Relaxed structures from a DFT study of Bi on Ta's site in Ta2O5 (C2/c)

They can include metastable forms and reference structures, such as a clean host or a free molecule. Learned potentials proposed many of the starting structures, and made any amorphous part.

A periodic cell (BiO50Ta19), relaxed in r2SCAN:
70
Lattice="6.4114 -7.3006 0.0282 -7.7548 -2.4335 5.341 -5.068 -7.3006 -5.3974" pbc="T T T"
Ta -0.774 -13.403 -4.116
O -5.488 -6.928 -4.05
Ta -3.626 -10.975 -3.97
Bi -3.612 -6.091 -3.925
O -1.793 -14.945 -3.372
O -1.785 -10.08 -3.383
O -4.291 -9.457 -2.855
O 2.025 -11.784 -2.835
O -7.176 -9.996 -2.576
O -0.797 -7.546 -2.562
O -0.763 -12.428 -2.544
O -3.279 -11.816 -2.016
O 3.142 -9.376 -1.978
O -3.299 -6.935 -1.957
Ta -1.443 -10.93 -1.454
Ta -7.857 -8.499 -1.459
O -6.084 -12.622 -1.393
Ta -1.404 -6.044 -1.396
Ta -4.323 -13.38 -1.279
O 0.325 -10.202 -1.317
Ta -4.314 -8.537 -1.263
O -6.078 -7.805 -1.345
Ta 2.135 -6.068 -1.259
O 0.357 -5.344 -1.326
Ta 2.101 -10.902 -1.216
O -2.458 -14.258 -0.684
O -8.86 -11.827 -0.731
O -2.456 -9.382 -0.698
O 3.954 -6.95 -0.677
O -2.456 -4.515 -0.694
O -5.047 -14.903 -0.349
O -4.964 -10.03 -0.158
O 1.451 -7.581 -0.154
O -4.962 -5.137 -0.168
O 1.448 -2.728 -0.152
O -7.838 -14.335 0.115
O -1.443 -11.875 0.139
O -7.852 -9.467 0.112
O -1.437 -7.036 0.146
O -1.441 -2.172 0.137
O -10.346 -10.171 0.603
O -3.965 -12.543 0.672
O -3.949 -7.66 0.668
O 2.455 -5.217 0.692
O -3.949 -2.771 0.673
Ta -8.512 -10.971 1.225
Ta -8.495 -6.07 1.206
O -6.74 -11.687 1.322
Ta -2.109 -8.555 1.257
O -6.738 -6.812 1.306
O -0.337 -4.375 1.339
Ta -2.111 -3.671 1.263
Ta -4.967 -10.991 1.423
O -0.332 -9.242 1.354
Ta 1.436 -8.508 1.44
Ta -4.959 -6.112 1.396
O -3.129 -10.086 1.988
O -9.494 -7.612 2.003
O -3.128 -5.216 1.985
O -5.644 -9.471 2.514
O 0.783 -6.989 2.503
O -5.639 -4.615 2.504
O -2.112 -7.568 2.813
O -8.513 -5.118 2.785
O -4.615 -6.96 3.347
O -4.622 -2.093 3.344
Ta -2.771 -10.932 3.949
Ta -2.771 -6.067 3.94
O -0.996 -10.228 4.029
Ta -5.64 -3.644 4.071

A periodic cell (BiO50Ta19, charge +2), relaxed in r2SCAN:
70
Lattice="6.4114 -7.3006 0.0282 -7.7548 -2.4335 5.341 -5.068 -7.3006 -5.3974" pbc="T T T"
Ta -0.872 -13.376 -4.138
O -5.626 -7.052 -4.05
Ta -3.621 -10.936 -3.979
Bi -3.754 -6.334 -4.027
O -1.764 -10.073 -3.385
O -1.833 -14.941 -3.349
O 2.843 -11.734 -2.913
O -4.287 -9.442 -2.872
O -0.865 -7.422 -2.678
O -0.739 -12.455 -2.543
O -7.178 -9.985 -2.547
O -3.233 -11.828 -2.005
O 3.137 -9.348 -1.954
O -3.353 -6.946 -1.992
Ta -1.426 -10.9 -1.524
O 0.433 -10.322 -1.472
Ta -7.863 -8.474 -1.466
O -6.099 -12.631 -1.378
Ta -1.454 -6.087 -1.35
O -6.086 -7.8 -1.333
Ta 2.084 -6.06 -1.273
O 0.297 -5.357 -1.35
Ta -4.336 -13.349 -1.225
Ta -4.346 -8.577 -1.237
Ta 2.201 -10.85 -1.039
O -8.861 -11.837 -0.738
O -2.429 -9.387 -0.718
O 3.914 -6.951 -0.689
O -2.475 -14.258 -0.607
O -2.434 -4.533 -0.595
O -5.074 -14.893 -0.3
O -4.971 -10.056 -0.16
O -4.937 -5.191 -0.248
O 1.448 -2.758 -0.19
O 1.425 -7.574 -0.147
O -7.835 -14.352 0.126
O -7.833 -9.478 0.092
O -1.357 -11.778 0.157
O -1.425 -7.068 0.166
O -1.46 -2.196 0.165
O -10.329 -10.233 0.549
O -3.925 -12.472 0.637
O -3.945 -7.681 0.65
O 2.428 -5.216 0.684
O -3.97 -2.777 0.669
Ta -8.449 -5.89 1.143
Ta -8.464 -10.967 1.17
O -6.726 -11.728 1.348
Ta -2.116 -8.593 1.27
O -6.775 -6.811 1.299
Ta -2.05 -3.703 1.324
O -0.337 -9.272 1.355
Ta -4.971 -6.139 1.361
O -0.303 -4.407 1.397
Ta -4.975 -10.967 1.466
Ta 1.383 -8.442 1.484
O -3.143 -10.087 2.011
O -3.143 -5.225 1.988
O -9.886 -7.348 2.183
O -5.652 -4.615 2.418
O -5.69 -9.452 2.49
O 0.748 -6.976 2.541
O -2.114 -7.587 2.816
O -8.514 -5.079 2.796
O -4.64 -6.966 3.327
O -4.635 -2.101 3.335
Ta -2.78 -6.101 3.925
Ta -2.763 -10.919 3.999
Ta -5.628 -3.685 4.001
O -0.975 -10.23 4.078

A periodic cell (BiO50Ta19, charge -2), relaxed in r2SCAN:
70
Lattice="6.4114 -7.3006 0.0282 -7.7548 -2.4335 5.341 -5.068 -7.3006 -5.3974" pbc="T T T"
Ta -0.835 -13.397 -4.118
O -5.716 -7.071 -4.119
Ta -3.631 -10.951 -3.953
Bi -3.747 -6.13 -3.995
O -1.754 -10.091 -3.396
O -1.856 -14.931 -3.334
O -4.258 -9.4 -2.862
O 1.981 -11.657 -2.821
O -7.169 -9.965 -2.573
O -0.802 -7.56 -2.554
O -0.737 -12.439 -2.518
O -3.259 -11.77 -2.04
O 3.15 -9.34 -1.957
O -3.261 -6.968 -1.757
O -6.091 -12.552 -1.422
Ta -1.438 -10.953 -1.44
Ta -7.855 -8.477 -1.446
Ta -1.474 -6.055 -1.399
Ta -4.355 -13.384 -1.288
O 0.305 -10.164 -1.268
O -6.069 -7.787 -1.33
Ta 2.095 -6.056 -1.268
O 0.329 -5.367 -1.297
Ta 2.088 -10.877 -1.217
Ta -4.297 -8.515 -1.233
O -8.813 -11.864 -0.784
O -2.463 -14.246 -0.668
O -2.445 -9.392 -0.67
O 3.915 -6.932 -0.698
O -2.468 -4.499 -0.668
O -5.099 -14.852 -0.503
O 1.455 -7.601 -0.17
O -4.955 -5.13 -0.16
O 1.446 -2.743 -0.168
O -4.945 -10.032 -0.144
O -7.834 -14.335 0.134
O -1.434 -11.878 0.147
O -7.809 -9.457 0.11
O -1.447 -2.183 0.12
O -1.393 -7.024 0.198
O -10.221 -10.266 0.515
O -3.962 -12.538 0.671
O -3.957 -7.678 0.727
O 2.4 -5.206 0.671
O -3.943 -2.746 0.731
Ta -8.52 -10.968 1.224
Ta -2.094 -8.543 1.245
O -6.721 -11.685 1.292
O -6.738 -6.795 1.318
Ta -8.523 -6.087 1.25
Ta -2.133 -3.657 1.271
Ta -4.965 -10.989 1.441
O -0.33 -9.259 1.401
Ta -4.962 -6.104 1.407
O -0.341 -4.331 1.354
Ta 1.425 -8.48 1.454
O -3.128 -10.072 2.007
O -3.105 -5.226 1.98
O -9.416 -7.563 2.093
O 0.78 -6.918 2.439
O -5.672 -9.459 2.498
O -5.604 -4.613 2.501
O -2.111 -7.587 2.825
O -8.498 -5.054 2.784
O -4.621 -6.961 3.355
O -4.622 -2.073 3.358
Ta -2.737 -6.086 3.943
Ta -2.761 -10.891 3.968
O -0.969 -10.217 4.064
Ta -5.61 -3.646 4.095

A periodic cell (BiO50Ta19, charge -1, atomic moments summing to 0.9 μB), relaxed in r2SCAN:
70
Lattice="6.4114 -7.3006 0.0282 -7.7548 -2.4335 5.341 -5.068 -7.3006 -5.3974" pbc="T T T"
Ta -0.797 -13.405 -4.119
O -5.596 -7.019 -4.066
Ta -3.625 -10.968 -3.968
Bi -3.668 -6.104 -3.971
O -1.816 -14.943 -3.357
O -1.771 -10.089 -3.391
O -4.279 -9.437 -2.862
O 1.989 -11.712 -2.831
O -7.171 -9.986 -2.574
O -0.802 -7.554 -2.562
O -0.752 -12.434 -2.535
O -3.27 -11.797 -2.029
O 3.148 -9.362 -1.967
O -3.281 -6.953 -1.848
Ta -7.854 -8.49 -1.454
O -6.087 -12.581 -1.415
Ta -1.44 -10.943 -1.449
Ta -1.434 -6.051 -1.396
Ta -4.337 -13.378 -1.292
O 0.315 -10.181 -1.291
Ta -4.303 -8.526 -1.256
O -6.075 -7.8 -1.335
Ta 2.12 -6.067 -1.265
O 0.346 -5.358 -1.314
Ta 2.095 -10.892 -1.213
O -8.835 -11.849 -0.757
O -2.458 -14.253 -0.681
O -2.451 -9.391 -0.686
O 3.941 -6.947 -0.686
O -2.462 -4.509 -0.681
O -5.08 -14.886 -0.458
O 1.455 -7.595 -0.168
O -4.958 -5.135 -0.165
O 1.445 -2.745 -0.168
O -4.954 -10.032 -0.15
O -7.83 -14.342 0.121
O -1.436 -11.876 0.142
O -7.833 -9.466 0.109
O -1.439 -2.179 0.132
O -1.413 -7.036 0.169
O -10.284 -10.238 0.551
O -3.965 -12.546 0.666
O -3.949 -7.673 0.695
O 2.429 -5.215 0.678
O -3.943 -2.761 0.702
Ta -8.514 -10.973 1.222
Ta -8.505 -6.08 1.221
O -6.729 -11.694 1.303
Ta -2.102 -8.556 1.251
O -6.735 -6.809 1.308
O -0.337 -4.362 1.343
Ta -2.117 -3.668 1.268
Ta -4.965 -10.996 1.426
O -0.328 -9.255 1.373
Ta 1.434 -8.499 1.442
Ta -4.957 -6.115 1.398
O -3.127 -10.084 1.997
O -3.115 -5.226 1.982
O -9.444 -7.582 2.053
O -5.655 -9.47 2.505
O 0.788 -6.95 2.46
O -5.62 -4.622 2.499
O -2.105 -7.58 2.816
O -8.503 -5.091 2.782
O -4.612 -6.966 3.347
O -4.623 -2.086 3.345
Ta -2.754 -6.078 3.939
Ta -2.767 -10.922 3.955
O -0.983 -10.226 4.038
Ta -5.628 -3.65 4.074

A periodic cell (BiO50Ta19, charge +1, atomic moments summing to 0.9 μB), relaxed in r2SCAN:
70
Lattice="6.4114 -7.3006 0.0282 -7.7548 -2.4335 5.341 -5.068 -7.3006 -5.3974" pbc="T T T"
Ta -0.896 -13.38 -4.15
O -5.766 -7.176 -4.173
Bi -3.848 -6.367 -4.052
Ta -3.613 -10.926 -3.972
O -1.746 -10.078 -3.391
O -1.871 -14.933 -3.339
O 2.882 -11.708 -2.866
O -4.263 -9.412 -2.873
O -0.861 -7.436 -2.669
O -7.177 -9.965 -2.557
O -0.698 -12.473 -2.547
O -3.203 -11.816 -2.031
O 3.14 -9.32 -1.937
O -3.311 -6.97 -1.854
Ta -1.426 -10.926 -1.524
O 0.443 -10.335 -1.476
Ta -7.856 -8.456 -1.466
O -6.108 -12.6 -1.397
O 0.274 -5.36 -1.363
O -6.07 -7.792 -1.343
Ta -1.491 -6.112 -1.334
Ta 2.052 -6.053 -1.284
Ta -4.36 -13.367 -1.235
Ta -4.323 -8.56 -1.224
Ta 2.212 -10.853 -1.055
O -8.842 -11.853 -0.757
O -2.41 -9.403 -0.701
O 3.881 -6.94 -0.711
O -2.461 -14.246 -0.617
O -2.433 -4.543 -0.565
O -5.051 -14.87 -0.373
O 1.416 -7.584 -0.162
O -4.933 -5.188 -0.233
O 1.447 -2.755 -0.191
O -4.956 -10.05 -0.148
O -7.822 -14.359 0.134
O -7.813 -9.468 0.085
O -1.459 -2.222 0.143
O -1.361 -11.801 0.151
O -1.399 -7.065 0.205
O -10.285 -10.248 0.514
O -3.929 -12.469 0.628
O -3.945 -7.693 0.693
O 2.402 -5.213 0.663
O -3.96 -2.774 0.667
Ta -8.478 -10.952 1.164
Ta -8.472 -5.902 1.164
O -6.725 -11.725 1.33
Ta -2.113 -8.6 1.278
O -6.785 -6.806 1.309
Ta -2.056 -3.706 1.329
O -0.335 -9.288 1.368
Ta -4.977 -6.138 1.373
O -0.298 -4.385 1.41
Ta -4.981 -10.969 1.469
Ta 1.379 -8.437 1.479
O -3.143 -10.084 2.023
O -3.134 -5.235 1.993
O -9.873 -7.316 2.223
O -5.633 -4.617 2.429
O -5.705 -9.446 2.476
O 0.738 -6.949 2.497
O -2.109 -7.6 2.83
O -8.506 -5.038 2.789
O -4.644 -6.966 3.334
O -4.631 -2.093 3.33
Ta -2.772 -6.107 3.929
Ta -2.765 -10.893 4.015
Ta -5.616 -3.674 4.015
O -0.963 -10.219 4.073

A periodic cell (BiO120Ta47), relaxed in r2SCAN:
168
Lattice="-12.8228 0 -0.0563 -3.7247 7.3006 -10.7666 -3.7247 -7.3006 -10.7666" pbc="T T T"
O -17.793 -0.435 -20.936
O -7.879 0.378 -20.186
O -10.598 -0.348 -19.536
O -13.099 0.263 -19.008
O -16.006 -0.252 -18.746
O -12.076 -2.091 -18.177
O -18.503 0.366 -18.15
Ta -10.236 -1.206 -17.599
Ta -16.609 1.255 -17.588
O -8.461 -0.502 -17.486
O -14.849 1.956 -17.514
Ta -6.698 -1.234 -17.394
Ta -13.073 1.227 -17.439
O -17.666 -2.089 -16.886
O -11.246 0.346 -16.859
O -17.66 2.786 -16.885
O -7.359 -2.723 -16.297
O -13.76 -0.272 -16.323
O -7.347 2.174 -16.296
O -10.239 -2.169 -16.03
O -16.647 0.265 -16.045
O -10.235 2.703 -16.026
O -12.747 -2.783 -15.499
O -6.335 -0.35 -15.467
O -12.738 2.079 -15.495
Ta -10.91 -3.673 -14.914
O -15.545 -1.944 -14.857
Ta -17.325 -1.249 -14.933
Ta -10.897 1.2 -14.912
O -15.542 2.919 -14.853
Ta -17.312 3.637 -14.934
O -9.134 -4.383 -14.817
Ta -13.768 -1.244 -14.754
O -9.122 0.491 -14.822
Ta -13.76 3.623 -14.767
Ta -7.36 -3.684 -14.714
Ta -7.348 1.201 -14.732
O -11.922 -0.345 -14.183
O -11.923 4.516 -14.179
O -5.522 -2.784 -14.146
O -5.508 2.09 -14.149
O -14.417 -4.57 -13.686
O -14.434 5.123 -13.663
O -8.025 -2.168 -13.614
O -14.435 0.265 -13.642
O -8.019 2.701 -13.613
O -17.326 -5.129 -13.375
O -17.323 -0.27 -13.373
O -17.322 4.605 -13.368
O -10.906 -2.702 -13.347
O -10.903 2.161 -13.342
O -7.011 -4.521 -12.775
O -13.412 -2.085 -12.814
O -7.007 0.345 -12.785
O -13.416 2.775 -12.814
O -7.009 5.217 -12.779
Ta -11.584 -6.07 -12.227
Ta -5.161 -3.629 -12.191
O -16.225 -2.892 -12.187
Ta -11.582 -1.189 -12.249
Ta -5.166 1.236 -12.202
O -16.212 1.938 -12.166
Ta -11.576 3.667 -12.229
Ta -5.171 6.111 -12.192
O -9.811 -5.358 -12.135
Ta -14.46 -3.652 -12.078
O -9.802 -0.49 -12.146
Ta -14.435 1.234 -12.075
O -9.8 4.373 -12.136
Ta -14.44 6.092 -12.095
Ta -8.037 -6.062 -12.038
Ta -8.027 -1.196 -12.047
Ta -8.024 3.67 -12.046
O -12.594 -4.526 -11.478
O -6.188 -2.087 -11.461
O -12.593 0.351 -11.496
O -6.183 2.779 -11.464
O -12.59 5.209 -11.495
O -15.181 -5.174 -11.142
O -15.097 -0.272 -10.954
O -15.105 4.571 -10.98
O -8.697 -2.697 -10.928
O -8.692 2.164 -10.93
O -8.7 7.029 -10.927
O -11.575 -7.037 -10.658
O -11.576 -2.142 -10.662
O -11.579 2.701 -10.66
O -5.161 -4.6 -10.622
O -5.17 0.272 -10.633
O -5.175 5.129 -10.635
O -7.695 -5.208 -10.1
O -14.104 -2.801 -10.127
O -7.68 -0.346 -10.101
O -14.089 2.083 -10.127
O -7.677 4.518 -10.098
Ta -12.23 -3.631 -9.563
Ta -5.852 -6.102 -9.514
O -10.472 -4.367 -9.452
Ta -5.841 -1.233 -9.517
O -10.472 0.491 -9.454
Ta -12.247 1.195 -9.546
Ta -5.835 3.626 -9.517
Ta -12.239 6.059 -9.538
Bi -15.094 -6.093 -9.35
Ta -8.696 -3.66 -9.357
O -4.063 -1.933 -9.426
Ta -15.106 -1.239 -9.387
Ta -8.697 1.198 -9.362
O -4.057 2.928 -9.421
Ta -15.101 3.632 -9.399
O -10.467 5.347 -9.445
Ta -8.694 6.061 -9.359
O -13.218 -5.182 -8.762
O -6.856 -2.777 -8.778
O -13.266 -0.346 -8.809
O -6.855 2.087 -8.78
O -13.263 4.513 -8.807
O -3.047 -4.484 -8.23
O -9.366 -2.159 -8.242
O -2.953 0.267 -8.216
O -9.365 2.702 -8.249
O -2.945 5.146 -8.221
O -12.245 -2.684 -7.982
O -12.252 2.161 -7.975
O -5.846 -5.128 -7.941
O -5.84 -0.267 -7.949
O -5.837 4.598 -7.95
O -8.352 -4.521 -7.411
O -14.757 -2.071 -7.43
O -8.349 0.347 -7.415
O -14.764 2.781 -7.442
Ta -12.918 -1.191 -6.855
Ta -12.922 3.665 -6.862
Ta -6.507 -3.632 -6.83
O -11.141 -0.486 -6.763
Ta -6.509 1.235 -6.831
O -11.147 4.375 -6.769
O -4.741 -2.9 -6.709
Ta -9.366 -1.194 -6.672
O -4.733 1.941 -6.739
Ta -9.37 3.665 -6.677
Ta -2.965 -3.597 -6.619
Ta -2.956 1.237 -6.649
O -7.528 -2.087 -6.094
O -13.937 0.352 -6.121
O -7.526 2.78 -6.095
O -10.034 -2.708 -5.565
O -10.034 2.157 -5.574
O -3.624 -0.267 -5.528
O -12.922 -2.162 -5.289
O -6.512 0.268 -5.263
O -12.927 2.703 -5.291
O -2.61 -2.772 -4.689
O -9.021 -0.346 -4.73
O -2.615 2.085 -4.697
Ta -13.594 1.199 -4.172
Ta -7.184 -1.237 -4.147
O -11.818 0.494 -4.082
O -5.405 -1.938 -4.048
Ta -3.634 -1.223 -3.954
Ta -10.043 1.206 -3.994
O -1.79 -0.342 -3.375
O -8.195 2.085 -3.409
O -4.306 0.276 -2.846
O -7.184 -0.271 -2.578
O -9.693 0.34 -2.057
O -12.487 -0.501 -1.402
O -2.475 0.35 -0.699

A periodic cell (BiO120Ta47, charge +2), relaxed in r2SCAN:
168
Lattice="-12.8228 0 -0.0563 -3.7247 7.3006 -10.7666 -3.7247 -7.3006 -10.7666" pbc="T T T"
O -8.024 0.256 -20.177
O -10.636 -0.352 -19.523
O -13.12 0.257 -19.007
O -16.075 -0.116 -18.85
O -12.084 -2.096 -18.17
O -18.563 0.359 -18.169
Ta -10.245 -1.219 -17.588
O -8.471 -0.522 -17.467
Ta -16.635 1.225 -17.531
O -14.878 1.937 -17.515
Ta -6.725 -1.29 -17.358
Ta -13.086 1.216 -17.444
O -17.671 -2.092 -16.872
O -11.253 0.346 -16.862
O -17.615 2.787 -16.781
O -7.296 2.137 -16.364
O -7.378 -2.759 -16.278
O -13.767 -0.269 -16.313
O -10.248 -2.17 -16.008
O -16.629 0.233 -16.022
O -10.208 2.719 -16.036
O -12.756 -2.782 -15.482
O -6.325 -0.357 -15.468
O -12.712 2.074 -15.507
Ta -10.925 -3.667 -14.9
Ta -17.34 -1.288 -14.902
Ta -10.872 1.211 -14.938
Ta -17.215 3.626 -14.872
O -9.152 -4.395 -14.79
O -15.554 -1.965 -14.837
O -9.099 0.505 -14.842
O -15.484 2.889 -14.815
Ta -13.699 3.621 -14.781
Ta -7.385 -3.708 -14.674
Ta -13.791 -1.251 -14.746
Ta -7.326 1.212 -14.745
O -11.911 -0.339 -14.18
O -11.909 4.521 -14.181
O -5.528 -2.805 -14.118
O -5.489 2.102 -14.144
O -14.441 5.126 -13.716
O -14.415 -4.585 -13.634
O -8.024 -2.17 -13.6
O -14.425 0.261 -13.63
O -7.996 2.717 -13.645
O -17.326 -0.28 -13.365
O -10.89 2.16 -13.357
O -17.334 -5.137 -13.342
O -10.914 -2.702 -13.322
O -17.301 4.625 -13.334
O -13.414 -2.096 -12.797
O -7.004 0.349 -12.802
O -13.397 2.785 -12.816
O -7.003 5.227 -12.783
O -7.028 -4.528 -12.748
Ta -11.569 -1.126 -12.315
Ta -11.604 -6.069 -12.219
Ta -5.164 -3.643 -12.163
O -16.229 -2.909 -12.158
O -9.793 -0.469 -12.168
Ta -5.163 1.232 -12.196
O -16.215 1.949 -12.175
Ta -11.555 3.654 -12.231
Ta -5.169 6.129 -12.17
O -9.838 -5.338 -12.114
Ta -14.434 1.254 -12.075
Ta -8.01 3.662 -12.054
O -9.784 4.373 -12.143
Ta -14.437 6.05 -12.139
Ta -8.077 -6.056 -12.02
Ta -14.462 -3.647 -12.037
Ta -8.015 -1.189 -12.038
O -6.191 -2.097 -11.452
O -12.591 0.364 -11.498
O -6.179 2.777 -11.462
O -12.58 5.208 -11.493
O -12.614 -4.529 -11.39
O -15.21 -5.173 -11.07
O -15.097 4.551 -11
O -8.713 -2.686 -10.915
O -15.11 -0.232 -10.941
O -8.685 2.162 -10.941
O -8.72 7.027 -10.922
O -11.571 -7.054 -10.666
O -11.563 2.707 -10.655
O -5.153 -4.616 -10.585
O -11.515 -2.036 -10.64
O -5.166 0.267 -10.626
O -5.186 5.13 -10.628
O -14.078 -2.717 -10.153
O -14.058 6.818 -10.207
O -7.735 -5.208 -10.09
O -7.673 -0.342 -10.098
O -14.077 2.099 -10.122
O -7.68 4.516 -10.102
Ta -12.202 -3.436 -9.628
Ta -12.218 6.039 -9.557
Ta -5.964 -6.078 -9.516
Ta -5.833 -1.229 -9.507
Ta -12.241 1.207 -9.536
Ta -5.83 3.623 -9.512
Bi -15.247 -6.334 -9.425
O -10.523 -4.347 -9.427
O -4.051 -1.937 -9.415
Ta -15.12 -1.179 -9.367
O -10.466 0.5 -9.447
Ta -8.692 1.207 -9.362
O -4.05 2.935 -9.413
Ta -15.095 3.638 -9.399
O -10.47 5.325 -9.414
Ta -8.69 6.043 -9.355
Ta -8.739 -3.626 -9.333
O -6.86 -2.784 -8.779
O -13.263 -0.321 -8.785
O -6.85 2.087 -8.774
O -13.256 4.532 -8.792
O -13.616 -4.906 -8.571
O -15.043 -4.437 -8.344
O -9.374 -2.138 -8.236
O -2.965 0.302 -8.206
O -9.362 2.704 -8.242
O -2.94 5.16 -8.228
O -12.244 -2.64 -7.962
O -12.243 2.171 -7.964
O -5.825 -5.151 -7.936
O -5.835 -0.271 -7.935
O -5.844 4.598 -7.944
O -8.33 -4.523 -7.409
O -14.755 -2.025 -7.4
O -8.341 0.354 -7.41
O -14.761 2.791 -7.43
Ta -6.501 -3.626 -6.846
O -4.634 -3.033 -6.842
Ta -12.902 -1.161 -6.821
Ta -6.509 1.243 -6.825
Ta -12.915 3.663 -6.848
O -11.149 4.39 -6.758
Ta -9.353 -1.171 -6.652
O -11.125 -0.465 -6.729
O -4.733 1.951 -6.721
Ta -9.377 3.662 -6.668
Ta -2.957 1.263 -6.627
Ta -2.857 -3.522 -6.442
O -7.493 -2.082 -6.102
O -13.934 0.368 -6.1
O -7.533 2.779 -6.077
O -10.003 -2.718 -5.583
O -10.045 2.16 -5.556
O -3.612 -0.27 -5.521
O -12.921 -2.161 -5.261
O -6.505 0.277 -5.254
O -12.927 2.714 -5.266
O -2.606 -2.77 -4.691
O -9.011 -0.343 -4.72
O -2.621 2.082 -4.673
Ta -13.59 1.212 -4.154
O -5.392 -1.941 -4.067
Ta -7.17 -1.218 -4.14
O -11.821 0.494 -4.056
Ta -10.049 1.212 -3.977
Ta -3.655 -1.156 -3.906
O -1.794 -0.334 -3.358
O -8.209 2.089 -3.382
O -4.354 0.309 -2.86
O -7.173 -0.262 -2.566
O -9.695 0.327 -2.047
O -12.471 -0.494 -1.356
O -2.512 0.356 -0.706

A periodic cell (BiO120Ta47, charge -2), relaxed in r2SCAN:
168
Lattice="-12.8228 0 -0.0563 -3.7247 7.3006 -10.7666 -3.7247 -7.3006 -10.7666" pbc="T T T"
O -8.115 0.239 -20.262
O -10.673 -0.336 -19.511
O -13.153 0.254 -19.008
O -16.017 -0.267 -18.746
O -12.08 -2.095 -18.181
O -18.468 0.331 -17.952
Ta -10.232 -1.185 -17.614
Ta -16.674 1.243 -17.594
O -8.453 -0.498 -17.486
O -14.867 1.928 -17.473
Ta -6.677 -1.212 -17.377
Ta -13.106 1.228 -17.443
O -17.651 -2.105 -16.857
O -11.24 0.349 -16.869
O -17.667 2.81 -16.855
O -7.348 -2.723 -16.286
O -13.739 -0.28 -16.318
O -7.339 2.176 -16.285
O -10.24 -2.165 -16.046
O -16.613 0.275 -15.997
O -10.235 2.704 -16.026
O -12.74 -2.789 -15.507
O -12.733 2.073 -15.498
O -6.339 -0.371 -15.405
Ta -10.897 -3.663 -14.917
Ta -17.299 -1.226 -14.925
Ta -10.891 1.187 -14.931
Ta -17.316 3.655 -14.92
O -9.122 -4.376 -14.821
O -15.528 -1.953 -14.845
O -9.109 0.489 -14.83
O -15.545 2.932 -14.837
Ta -13.758 3.618 -14.771
Ta -7.345 -3.672 -14.705
Ta -13.754 -1.25 -14.741
Ta -7.338 1.203 -14.725
O -11.91 -0.341 -14.196
O -11.898 4.493 -14.199
O -5.515 -2.779 -14.133
O -5.498 2.095 -14.132
O -14.379 -4.499 -13.763
O -14.396 5.112 -13.674
O -8.026 -2.159 -13.61
O -14.435 0.272 -13.641
O -8.006 2.705 -13.604
O -17.33 -5.119 -13.372
O -10.888 -2.699 -13.352
O -10.881 2.139 -13.354
O -17.322 4.632 -13.356
O -17.314 -0.272 -13.347
O -7.02 -4.513 -12.771
O -13.383 -2.047 -12.836
O -7.004 0.356 -12.766
O -13.4 2.759 -12.822
O -7.007 5.236 -12.767
Ta -11.601 -6.062 -12.221
O -9.834 -5.335 -12.155
Ta -5.152 -3.617 -12.188
O -16.244 -2.825 -12.211
Ta -11.598 -1.205 -12.234
O -9.804 -0.482 -12.152
Ta -5.158 1.234 -12.195
O -16.206 1.942 -12.153
Ta -11.549 3.641 -12.24
Ta -5.158 6.143 -12.17
Ta -8.063 -6.048 -12.052
Ta -14.501 -3.665 -12.091
Ta -14.426 1.236 -12.074
O -9.78 4.37 -12.145
Ta -14.406 6.078 -12.084
Ta -8.039 -1.187 -12.044
Ta -8.005 3.682 -12.04
O -12.54 5.165 -11.555
O -12.614 -4.526 -11.474
O -6.192 -2.082 -11.455
O -12.593 0.356 -11.489
O -6.177 2.779 -11.459
O -15.243 -5.135 -11.312
O -15.107 4.536 -11.005
O -8.706 -2.678 -10.919
O -15.092 -0.264 -10.942
O -8.686 2.167 -10.928
O -8.72 7.037 -10.938
O -11.54 -7.032 -10.661
O -11.577 -2.141 -10.661
O -11.561 2.688 -10.658
O -5.175 -4.592 -10.618
O -5.17 0.28 -10.619
O -5.177 5.112 -10.649
O -13.957 6.75 -10.265
O -7.764 -5.194 -10.127
O -14.117 -2.8 -10.136
O -7.679 -0.339 -10.094
O -14.081 2.092 -10.119
O -7.676 4.524 -10.094
Ta -5.925 -6.092 -9.522
Ta -12.27 -3.66 -9.532
Ta -5.844 -1.236 -9.518
Ta -12.246 1.2 -9.542
Ta -5.834 3.632 -9.516
O -10.469 5.32 -9.471
Ta -12.255 6.065 -9.547
Bi -15.232 -6.139 -9.421
O -10.485 -4.349 -9.449
O -4.064 -1.92 -9.427
Ta -15.102 -1.241 -9.379
O -10.469 0.489 -9.446
Ta -8.698 1.205 -9.358
O -4.054 2.939 -9.404
Ta -15.096 3.65 -9.396
Ta -8.722 6.067 -9.366
Ta -8.72 -3.646 -9.346
O -6.858 -2.773 -8.776
O -13.27 -0.335 -8.807
O -6.85 2.089 -8.778
O -13.246 4.494 -8.804
O -13.147 -5.134 -8.678
O -9.361 2.711 -8.256
O -3.095 -4.362 -8.225
O -9.373 -2.137 -8.236
O -2.955 0.275 -8.212
O -2.904 5.177 -8.227
O -12.234 -2.64 -7.985
O -12.246 2.154 -7.965
O -5.829 4.615 -7.958
O -5.838 -5.126 -7.926
O -5.839 -0.266 -7.948
O -8.367 -4.521 -7.418
O -14.749 -2.04 -7.416
O -8.345 0.356 -7.412
O -14.76 2.785 -7.433
Ta -12.917 3.667 -6.856
Ta -6.498 -3.635 -6.833
Ta -12.911 -1.186 -6.848
Ta -6.506 1.234 -6.828
O -11.143 4.376 -6.767
O -4.762 -2.873 -6.66
Ta -9.365 -1.184 -6.654
O -11.136 -0.464 -6.743
O -4.73 1.946 -6.737
Ta -9.366 3.671 -6.679
Ta -2.969 -3.588 -6.622
Ta -2.953 1.24 -6.644
O -7.533 -2.082 -6.094
O -13.934 0.366 -6.111
O -7.519 2.783 -6.103
O -10.037 -2.709 -5.572
O -10.023 2.139 -5.604
O -3.617 -0.261 -5.525
O -12.913 -2.144 -5.274
O -6.504 0.266 -5.264
O -12.912 2.7 -5.285
O -9.017 -0.339 -4.725
O -2.607 2.091 -4.693
O -2.601 -2.747 -4.641
Ta -13.589 1.203 -4.167
Ta -7.191 -1.24 -4.143
O -11.812 0.507 -4.061
O -5.406 -1.931 -4.036
Ta -10.04 1.242 -3.99
Ta -3.636 -1.216 -3.944
O -1.786 -0.327 -3.359
O -8.182 2.088 -3.424
O -4.324 0.293 -2.862
O -7.196 -0.268 -2.579
O -9.698 0.354 -2.068
O -12.459 -0.506 -1.383
O -2.519 0.361 -0.73
